Relaxed crystal structures

Cu2AuNbTe4 (P-42m), relaxed in r2SCAN+rVV10:
{"group": "P-42m", "cell": {"a": 5.947, "c": 6.109}, "sites": [["Nb", "1a", 0, 0, 0], ["Au", "1c", 0, 0, 0.5], ["Cu", "2e", 0.5, 0, 0], ["Te", "4n", 0.2648, 0.2648, 0.2428]]}

Cu2AuTaTe4 (Pma2), relaxed in r2SCAN+rVV10:
{"group": "Pma2", "cell": {"a": 8.523, "b": 8.524, "c": 5.941}, "sites": [["Ta", "2c", 0.25, 0.2527, 0], ["Au", "2a", 0, 0, 0.9975], ["Cu", "2b", 0, 0.5, 0.0019], ["Cu", "2c", 0.25, 0.265, 0.4997], ["Te", "2c", 0.25, 0.5117, 0.25], ["Te", "2c", 0.25, 0.005, 0.2805], ["Te", "4d", 0.5035, 0.2629, 0.7348]]}

Cu2AuTaTe4 (P-3m1), relaxed in r2SCAN+rVV10:
{"group": "P-3m1", "cell": {"a": 3.819, "c": 14.936}, "sites": [["Ta", "1a", 0, 0, 0], ["Au", "1b", 0, 0, 0.5], ["Cu", "2d", "1/3", "2/3", 0.2851], ["Te", "2d", "1/3", "2/3", 0.116], ["Te", "2d", "1/3", "2/3", 0.6263]]}
